Relaxed structures from a DFT study of HF adsorbed on amorphous SiO2 with 2.1 OSiMe3 and 2.1 OH per nm²

They can include metastable forms and reference structures, such as a clean host or a free molecule. Learned potentials proposed many of the starting structures, and made any amorphous part.

A slab (C9FH37O60Si32), relaxed in r2SCAN+rVV10 with the first 34 atoms held:
139
Lattice="12.0481 0 0 -0.1842 12.0409 0 0 0 31" pbc="T T F"
H 6.495 8.504 5
H 1.397 2.37 5.221
H 5.891 4.253 5.189
H 11.44 11.547 5.236
O 0.269 11.591 5.618
O 0.771 2.226 5.933
O 8.161 3.645 6.092
H 10.633 4.226 6.212
Si 6.606 3.958 6.436
Si 6.571 8.685 6.449
Si 0.771 0.764 6.654
O 7.192 10.182 6.744
H 2.94 4.14 6.884
Si 9.444 3.98 7.027
O 5.941 2.668 7.147
O 7.549 7.546 7.092
O 5.076 8.57 7.086
O 2.237 0.405 7.21
O 6.488 5.182 7.481
O 9.145 0.083 7.704
O 11.695 0.874 7.784
O 9.067 5.368 7.81
O 3.884 10.753 7.875
O 9.703 2.679 7.951
Si 7.654 6.183 7.968
Si 7.948 10.878 8
Si 3.326 0.06 8.346
Si 10.2 1.178 8.301
Si 4.285 9.267 8.312
O 8.806 9.659 8.647
O 2.967 8.441 8.835
O 6.863 11.426 9.101
O 5.329 9.28 9.562
O 2.308 11.819 9.685
Si 3.012 4.296 8.332
O 3.021 5.893 8.459
O 4.474 1.16 8.66
Si 5.364 2.514 8.665
O 4.381 3.742 8.99
O 1.801 3.605 9.161
O 7.314 6.46 9.519
Si 2.856 7.019 9.573
O 6.54 2.617 9.791
O 10.338 1.1 9.905
Si 9.188 9.474 10.215
O 1.416 6.789 10.281
O 10.665 10.031 10.463
O 11.735 3.26 10.569
O 4.142 7.026 10.577
Si 1.302 3.319 10.68
O 9.009 7.969 10.741
Si 7.098 11.497 10.697
O 9.041 3.167 10.808
Si 10.456 2.352 10.944
Si 4.979 8.388 10.916
Si 7.6 2.438 11.007
Si 7.676 7.062 10.967
Si 2.006 0.299 11.133
O 7.952 0.859 11.058
O 8.149 10.347 11.113
O 1.982 1.931 11.219
O 0.311 11.847 11.342
O 6.418 7.958 11.521
O 1.695 4.581 11.652
Si 1.164 6.125 11.747
O 5.835 11.329 11.697
Si 11.415 10.622 11.765
O 3.991 9.248 11.864
O 8.008 5.925 12.04
O 11.691 6.161 12.313
O 0.275 9.385 12.272
O 2.744 11.612 12.258
O 10.741 1.806 12.429
O 7.044 2.758 12.496
O 1.926 7.188 12.731
O 10.327 11.228 12.824
Si 3.35 10.268 12.947
H 7.86 10.213 13.18
Si 1.128 8.493 13.326
Si 5.9 11.313 13.338
Si 10.278 0.683 13.488
Si 8.449 5.843 13.608
O 8.724 1.014 13.818
Si 7.349 1.873 13.842
O 9.688 6.885 13.849
O 7.139 10.346 13.813
O 6.179 0.755 13.922
O 9.002 4.351 13.896
Si 11.264 6.539 13.862
O 2.262 9.503 13.877
O 4.545 10.701 13.936
O 0.031 7.888 14.347
H 4.196 3.326 14.382
H 5.153 4.819 14.43
O 7.22 6.193 14.584
H 8.604 3.942 14.679
O 11.139 0.749 14.835
O 11.691 5.342 14.823
H 7.043 9.288 14.948
C 4.684 4.048 15.042
H 7.125 7.081 14.972
O 7.245 2.765 15.177
H 10.405 9.704 15.264
H 3.907 4.53 15.643
F 6.972 8.624 15.642
H 0.38 2.601 15.784
H 1.878 3.525 15.81
H 8.965 10.582 15.804
H 1.172 10.913 15.85
C 10.007 10.354 16.046
Si 5.94 3.233 16.142
H 4.819 1.018 16.215
C 0.932 3.365 16.333
Si 10.997 11.915 16.259
Si -0.056 4.934 16.398
C 0.733 11.55 16.622
H 1.508 0.426 16.674
H 1.838 6.503 16.688
H 9.784 3.879 16.78
C 5.234 1.712 16.949
H 7.083 5.26 16.969
H 9.997 9.78 16.976
C 10.347 4.697 17.236
H 9.742 5.605 17.16
C 0.895 6.315 17.208
H 0.325 7.247 17.201
H 9.392 1.234 17.273
H 1.16 2.98 17.33
C 6.63 4.379 17.426
H 5.99 1.178 17.531
C 10.395 0.923 17.581
H 4.43 1.993 17.635
H 0.838 11.027 17.576
H 10.974 1.824 17.79
H 7.384 3.88 18.038
H 5.833 4.719 18.092
H 1.129 6.073 18.248
H 10.46 4.465 18.299
H 10.298 0.362 18.514

A slab (C9FH37O60Si32), relaxed in r2SCAN+rVV10 with the first 34 atoms held:
139
Lattice="12.0481 0 0 -0.1842 12.0409 0 0 0 31" pbc="T T F"
H 6.495 8.504 5
H 1.397 2.37 5.221
H 5.891 4.253 5.189
H 11.44 11.547 5.236
O 0.269 11.591 5.618
O 0.771 2.226 5.933
O 8.161 3.645 6.092
H 10.633 4.226 6.212
Si 6.606 3.958 6.436
Si 6.571 8.685 6.449
Si 0.771 0.764 6.654
O 7.192 10.182 6.744
H 2.94 4.14 6.884
Si 9.444 3.98 7.027
O 5.941 2.668 7.147
O 7.549 7.546 7.092
O 5.076 8.57 7.086
O 2.237 0.405 7.21
O 6.488 5.182 7.481
O 9.145 0.083 7.704
O 11.695 0.874 7.784
O 9.067 5.368 7.81
O 3.884 10.753 7.875
O 9.703 2.679 7.951
Si 7.654 6.183 7.968
Si 7.948 10.878 8
Si 3.326 0.06 8.346
Si 10.2 1.178 8.301
Si 4.285 9.267 8.312
O 8.806 9.659 8.647
O 2.967 8.441 8.835
O 6.863 11.426 9.101
O 5.329 9.28 9.562
O 2.308 11.819 9.685
Si 3.019 4.301 8.33
O 3.024 5.896 8.452
O 4.471 1.163 8.66
Si 5.363 2.514 8.663
O 4.388 3.747 8.99
O 1.812 3.605 9.161
O 7.327 6.429 9.534
Si 2.849 7.019 9.571
O 6.542 2.61 9.788
O 10.343 1.096 9.908
Si 9.208 9.478 10.211
O 1.401 6.772 10.264
O 10.685 10.029 10.485
O 11.744 3.264 10.555
O 4.133 7.024 10.575
Si 1.312 3.323 10.68
O 9.012 7.969 10.72
Si 7.108 11.483 10.697
O 9.049 3.174 10.77
Si 10.463 2.363 10.926
Si 4.952 8.398 10.915
Si 7.615 2.437 10.989
Si 7.66 7.096 10.961
Si 2.02 0.295 11.144
O 7.944 0.856 11.079
O 8.185 10.362 11.101
O 1.98 1.93 11.219
O 0.33 11.83 11.387
O 6.411 8.009 11.487
O 1.696 4.584 11.654
Si 1.165 6.132 11.746
O 5.855 11.275 11.693
O 3.938 9.284 11.801
Si 11.398 10.631 11.807
O 7.949 6.048 12.151
O 2.776 11.642 12.277
O 10.718 1.857 12.432
O 11.706 6.144 12.356
O 0.194 9.383 12.384
O 7.11 2.796 12.487
O 1.933 7.221 12.686
O 10.287 11.285 12.828
Si 3.369 10.272 12.942
H 8.024 10.385 13.328
Si 5.96 11.237 13.334
Si 1.149 8.491 13.354
Si 10.285 0.739 13.508
H 4.199 2.884 13.602
H 4.934 4.494 13.563
Si 8.292 6.383 13.716
Si 7.327 1.881 13.828
O 9.736 7.113 13.804
F 4.677 7.202 13.819
O 7.196 10.285 13.821
O 6.224 0.707 13.865
O 8.752 1.111 13.915
Si 11.253 6.566 13.884
O 2.269 9.527 13.873
O 4.593 10.644 13.923
H 5.604 7.25 14.038
C 4.44 3.762 14.207
H 7.27 8.382 14.18
O 7.176 7.423 14.325
O 0.135 7.814 14.418
H 3.497 4.213 14.524
O 8.398 5.072 14.606
H 7.786 4.326 14.722
O 11.195 0.79 14.823
O 11.446 5.323 14.864
O 7.015 2.845 15.087
H 10.603 9.696 15.18
Si 5.49 3.319 15.677
H 1.348 11.042 15.689
H 0.574 2.736 15.794
H 9.141 10.51 15.76
H 4.58 1.04 16.006
C 10.197 10.319 15.979
H 1.863 3.912 16.07
H 6.172 5.649 16.207
Si 11.137 11.911 16.213
C 0.903 3.55 16.445
Si 11.704 4.931 16.456
C 0.899 11.614 16.503
H 1.625 0.518 16.588
C 4.775 1.904 16.644
H 9.632 3.59 16.66
C 5.817 4.783 16.768
H 1.279 6.752 16.914
H 10.232 9.731 16.9
H 3.826 2.205 17.098
C 10.084 4.417 17.21
H 9.376 5.247 17.188
H 4.896 5.078 17.279
C 0.335 6.418 17.349
H 11.687 7.259 17.309
H 9.512 1.068 17.397
H 5.444 1.592 17.449
H 1.069 3.145 17.447
H 1.059 11.053 17.427
H 6.563 4.546 17.53
C 10.555 0.824 17.612
H 11.082 1.759 17.805
H 10.216 4.107 18.249
H 0.512 6.182 18.402
H 10.575 0.231 18.53

A slab (C9FH37O60Si32), relaxed in r2SCAN+rVV10 with the first 34 atoms held:
139
Lattice="12.0481 0 0 -0.1842 12.0409 0 0 0 31" pbc="T T F"
H 6.495 8.504 5
H 1.397 2.37 5.221
H 5.891 4.253 5.189
H 11.44 11.547 5.236
O 0.269 11.591 5.618
O 0.771 2.226 5.933
O 8.161 3.645 6.092
H 10.633 4.226 6.212
Si 6.606 3.958 6.436
Si 6.571 8.685 6.449
Si 0.771 0.764 6.654
O 7.192 10.182 6.744
H 2.94 4.14 6.884
Si 9.444 3.98 7.027
O 5.941 2.668 7.147
O 7.549 7.546 7.092
O 5.076 8.57 7.086
O 2.237 0.405 7.21
O 6.488 5.182 7.481
O 9.145 0.083 7.704
O 11.695 0.874 7.784
O 9.067 5.368 7.81
O 3.884 10.753 7.875
O 9.703 2.679 7.951
Si 7.654 6.183 7.968
Si 7.948 10.878 8
Si 3.326 0.06 8.346
Si 10.2 1.178 8.301
Si 4.285 9.267 8.312
O 8.806 9.659 8.647
O 2.967 8.441 8.835
O 6.863 11.426 9.101
O 5.329 9.28 9.562
O 2.308 11.819 9.685
Si 3.019 4.301 8.33
O 3.025 5.896 8.451
O 4.471 1.163 8.66
Si 5.363 2.514 8.663
O 4.389 3.747 8.99
O 1.813 3.605 9.161
O 7.327 6.429 9.534
Si 2.849 7.018 9.571
O 6.542 2.61 9.788
O 10.343 1.096 9.908
Si 9.208 9.478 10.211
O 1.401 6.771 10.262
O 10.685 10.03 10.486
O 11.744 3.264 10.553
O 4.134 7.024 10.575
Si 1.312 3.322 10.679
O 9.012 7.969 10.72
Si 7.109 11.483 10.697
O 9.049 3.174 10.77
Si 10.463 2.363 10.925
Si 4.952 8.398 10.914
Si 7.615 2.437 10.989
Si 7.66 7.096 10.961
Si 2.02 0.294 11.145
O 7.944 0.856 11.08
O 8.185 10.362 11.101
O 1.98 1.929 11.219
O 0.332 11.828 11.389
O 6.412 8.009 11.486
O 1.696 4.584 11.653
Si 1.165 6.132 11.744
O 5.855 11.275 11.693
O 3.939 9.284 11.801
Si 11.397 10.631 11.809
O 7.95 6.049 12.152
O 2.777 11.642 12.277
O 10.719 1.858 12.431
O 11.706 6.143 12.355
O 0.189 9.382 12.389
O 7.11 2.797 12.487
O 1.933 7.222 12.683
O 10.287 11.287 12.829
Si 3.37 10.272 12.942
H 8.025 10.386 13.33
Si 5.961 11.237 13.334
Si 1.149 8.49 13.354
Si 10.286 0.741 13.51
H 4.213 2.93 13.58
H 4.962 4.534 13.569
Si 8.293 6.385 13.716
Si 7.327 1.882 13.828
O 9.738 7.114 13.804
F 4.679 7.207 13.82
O 7.197 10.286 13.821
O 6.225 0.707 13.864
O 8.753 1.113 13.916
Si 11.253 6.564 13.884
O 2.27 9.527 13.872
O 4.594 10.644 13.923
H 5.606 7.254 14.039
C 4.457 3.797 14.2
H 7.272 8.384 14.18
O 7.178 7.426 14.325
O 0.139 7.809 14.419
H 3.515 4.252 14.515
O 8.397 5.074 14.608
H 7.788 4.326 14.723
O 11.196 0.795 14.824
O 11.443 5.319 14.862
O 7.015 2.846 15.087
H 10.607 9.698 15.174
Si 5.489 3.323 15.672
H 1.363 11.047 15.651
H 0.61 2.747 15.789
H 9.153 10.514 15.77
H 4.538 1.055 15.955
C 10.21 10.32 15.978
H 1.876 3.945 16.068
H 6.219 5.628 16.248
Si 11.156 11.909 16.208
C 0.922 3.565 16.442
Si 11.699 4.924 16.453
C 0.92 11.61 16.476
H 1.647 0.513 16.567
C 4.749 1.902 16.61
H 9.649 3.548 16.637
C 5.821 4.767 16.789
H 1.24 6.771 16.931
H 10.253 9.729 16.897
H 3.807 2.212 17.071
C 10.085 4.378 17.195
H 9.363 5.197 17.177
H 4.893 5.083 17.272
H 11.636 7.248 17.314
H 9.551 1.06 17.432
H 5.413 1.559 17.408
H 1.095 3.162 17.443
C 0.298 6.419 17.358
H 1.089 11.037 17.391
C 10.598 0.815 17.625
H 6.535 4.501 17.573
H 11.129 1.748 17.813
H 10.217 4.061 18.233
H 0.471 6.183 18.411
H 10.636 0.216 18.539

A slab (C9FH37O60Si32), relaxed in r2SCAN+rVV10 with the first 34 atoms held:
139
Lattice="12.0481 0 0 -0.1842 12.0409 0 0 0 31" pbc="T T F"
H 6.495 8.504 5
H 1.397 2.37 5.221
H 5.891 4.253 5.189
H 11.44 11.547 5.236
O 0.269 11.591 5.618
O 0.771 2.226 5.933
O 8.161 3.645 6.092
H 10.633 4.226 6.212
Si 6.606 3.958 6.436
Si 6.571 8.685 6.449
Si 0.771 0.764 6.654
O 7.192 10.182 6.744
H 2.94 4.14 6.884
Si 9.444 3.98 7.027
O 5.941 2.668 7.147
O 7.549 7.546 7.092
O 5.076 8.57 7.086
O 2.237 0.405 7.21
O 6.488 5.182 7.481
O 9.145 0.083 7.704
O 11.695 0.874 7.784
O 9.067 5.368 7.81
O 3.884 10.753 7.875
O 9.703 2.679 7.951
Si 7.654 6.183 7.968
Si 7.948 10.878 8
Si 3.326 0.06 8.346
Si 10.2 1.178 8.301
Si 4.285 9.267 8.312
O 8.806 9.659 8.647
O 2.967 8.441 8.835
O 6.863 11.426 9.101
O 5.329 9.28 9.562
O 2.308 11.819 9.685
Si 3.009 4.294 8.334
O 3.007 5.89 8.473
O 4.472 1.162 8.659
Si 5.365 2.514 8.666
O 4.379 3.742 8.99
O 1.796 3.603 9.162
O 7.309 6.456 9.52
Si 2.858 7.025 9.579
O 6.536 2.618 9.797
O 10.337 1.093 9.906
Si 9.198 9.47 10.21
O 1.42 6.811 10.303
O 10.681 10.015 10.456
O 11.729 3.257 10.575
O 4.138 7.031 10.588
Si 1.296 3.312 10.679
O 9.012 7.961 10.727
Si 7.097 11.476 10.703
O 9.039 3.159 10.805
Si 10.451 2.343 10.946
Si 4.972 8.404 10.921
Si 7.598 2.429 11.012
Si 7.668 7.077 10.962
Si 2.006 0.296 11.135
O 7.933 0.85 11.07
O 8.173 10.348 11.103
O 1.977 1.93 11.22
O 0.313 11.837 11.342
O 6.415 7.982 11.514
O 1.686 4.581 11.652
Si 1.155 6.119 11.747
O 5.843 11.265 11.7
O 3.938 9.266 11.82
Si 11.412 10.616 11.763
O 7.969 5.958 12.067
O 11.694 6.191 12.318
O 0.269 9.37 12.274
O 2.739 11.627 12.272
O 10.73 1.803 12.434
O 7.07 2.765 12.507
O 1.944 7.17 12.761
O 10.326 11.225 12.819
Si 3.356 10.278 12.943
H 3.524 7.052 13.291
Si 1.119 8.504 13.34
H 7.893 10.142 13.262
Si 5.944 11.239 13.352
Si 10.275 0.675 13.496
Si 8.351 6.012 13.657
F 4.401 7.078 13.655
Si 7.329 1.836 13.836
O 9.68 6.95 13.829
O 6.174 0.714 13.88
O 8.731 1.026 13.851
Si 11.236 6.554 13.867
O 2.265 9.499 13.873
O 7.162 10.318 13.864
O 4.555 10.668 13.93
H 5.13 4.585 13.962
H 4.139 3.123 14.064
H 6.336 6.959 14.096
O 8.816 4.569 14.188
O 0.043 7.878 14.362
O 7.131 6.619 14.519
C 4.597 3.925 14.649
H 8.192 4.035 14.709
O 11.155 0.733 14.83
O 11.636 5.338 14.814
H 3.795 4.517 15.098
O 7.149 2.746 15.158
H 10.491 9.664 15.263
H 0.439 2.611 15.741
H 9.019 10.508 15.75
H 1.218 10.932 15.823
H 1.885 3.61 15.869
Si 5.742 3.253 15.953
C 10.059 10.314 16.026
H 4.678 1.023 16.116
Si 11.024 11.89 16.248
C 0.922 3.391 16.334
Si 11.906 4.912 16.393
H 6.713 5.416 16.641
C 0.768 11.551 16.603
H 1.527 0.436 16.666
H 9.737 3.771 16.705
H 1.688 6.547 16.735
C 4.993 1.792 16.824
H 10.046 9.752 16.964
H 9.62 5.478 17.133
C 6.299 4.548 17.157
C 10.259 4.593 17.198
C 0.747 6.314 17.24
H 0.144 7.225 17.247
H 9.402 1.154 17.31
H 1.116 2.993 17.334
H 4.112 2.107 17.391
H 5.696 1.34 17.527
C 10.423 0.877 17.586
H 0.885 11.018 17.55
H 10.978 1.796 17.775
H 7.057 4.151 17.836
H 5.456 4.891 17.762
H 10.371 4.339 18.256
H 0.98 6.059 18.277
H 10.373 0.315 18.522

A slab (C9H36O60Si32), relaxed in r2SCAN+rVV10 with the first 34 atoms held:
137
Lattice="12.0481 0 0 -0.1842 12.0409 0 0 0 31" pbc="T T F"
H 6.495 8.504 5
H 1.397 2.37 5.221
H 5.891 4.253 5.189
H 11.44 11.547 5.236
O 0.269 11.591 5.618
O 0.771 2.226 5.933
O 8.161 3.645 6.092
H 10.633 4.226 6.212
Si 6.606 3.958 6.436
Si 6.571 8.685 6.449
Si 0.771 0.764 6.654
O 7.192 10.182 6.744
H 2.94 4.14 6.884
Si 9.444 3.98 7.027
O 5.941 2.668 7.147
O 7.549 7.546 7.092
O 5.076 8.57 7.086
O 2.237 0.405 7.21
O 6.488 5.182 7.481
O 9.145 0.083 7.704
O 11.695 0.874 7.784
O 9.067 5.368 7.81
O 3.884 10.753 7.875
O 9.703 2.679 7.951
Si 7.654 6.183 7.968
Si 7.948 10.878 8
Si 3.326 0.06 8.346
Si 10.2 1.178 8.301
Si 4.285 9.267 8.312
O 8.806 9.659 8.647
O 2.967 8.441 8.835
O 6.863 11.426 9.101
O 5.329 9.28 9.562
O 2.308 11.819 9.685
Si 3.016 4.297 8.331
O 3.026 5.894 8.452
O 4.473 1.161 8.66
Si 5.365 2.513 8.666
O 4.384 3.743 8.991
O 1.805 3.607 9.163
O 7.319 6.439 9.529
Si 2.857 7.017 9.57
O 6.537 2.612 9.798
O 10.337 1.093 9.907
Si 9.203 9.471 10.21
O 1.416 6.781 10.273
O 10.684 10.02 10.467
O 11.738 3.254 10.567
O 4.144 7.023 10.572
Si 1.306 3.318 10.681
O 9.011 7.963 10.721
Si 7.102 11.477 10.701
O 9.044 3.163 10.792
Si 10.457 2.349 10.938
Si 4.969 8.395 10.91
Si 7.606 2.43 11.005
Si 7.668 7.077 10.966
Si 2.011 0.296 11.138
O 7.938 0.85 11.078
O 8.178 10.353 11.103
O 1.984 1.93 11.22
O 0.318 11.84 11.361
O 6.413 7.985 11.505
O 1.692 4.581 11.656
Si 1.166 6.129 11.744
O 5.848 11.268 11.699
O 3.963 9.245 11.846
Si 11.412 10.619 11.778
O 7.966 6.003 12.12
O 11.697 6.173 12.316
O 0.254 9.381 12.312
O 2.758 11.621 12.264
O 10.72 1.823 12.435
O 7.096 2.771 12.508
O 1.942 7.193 12.715
O 10.312 11.243 12.821
Si 3.359 10.269 12.945
Si 1.145 8.488 13.335
H 7.961 10.251 13.332
Si 5.947 11.224 13.345
Si 10.285 0.693 13.5
Si 8.31 6.236 13.708
Si 7.335 1.843 13.838
H 4.284 3.447 13.786
O 9.714 7.057 13.796
O 7.139 10.237 13.839
O 6.21 0.692 13.881
O 8.745 1.044 13.886
H 5.269 4.909 13.947
Si 11.245 6.57 13.853
O 2.271 9.507 13.878
O 4.564 10.659 13.934
H 6.982 7.993 14.219
O 8.606 4.85 14.444
O 7.132 7.067 14.446
O 0.089 7.854 14.378
C 4.674 4.178 14.5
H 7.957 4.187 14.725
O 11.183 0.746 14.823
O 11.545 5.334 14.812
H 3.821 4.715 14.924
O 7.095 2.781 15.13
H 10.512 9.678 15.231
H 0.46 2.62 15.672
H 1.887 3.653 15.726
Si 5.678 3.374 15.845
H 9.059 10.526 15.777
H 1.268 10.935 15.76
H 4.443 1.23 15.884
C 10.106 10.32 16.015
C 0.956 3.408 16.242
Si 11.082 11.891 16.232
Si 11.916 4.91 16.369
H 1.589 0.435 16.61
C 4.777 1.953 16.63
H 6.737 5.468 16.616
H 1.707 6.553 16.637
C 0.831 11.548 16.551
H 9.76 3.775 16.773
H 10.117 9.744 16.945
C 6.257 4.613 17.098
H 3.895 2.316 17.165
H 1.214 3.01 17.227
C 0.79 6.312 17.181
H 0.186 7.221 17.223
H 9.484 1.147 17.348
H 5.41 1.428 17.35
C 10.324 4.568 17.267
H 9.693 5.461 17.273
H 0.964 11.011 17.494
C 10.511 0.868 17.595
H 5.412 4.992 17.677
H 11.072 1.786 17.774
H 6.97 4.167 17.796
H 1.069 6.047 18.205
H 10.5 4.273 18.304
H 10.486 0.3 18.529
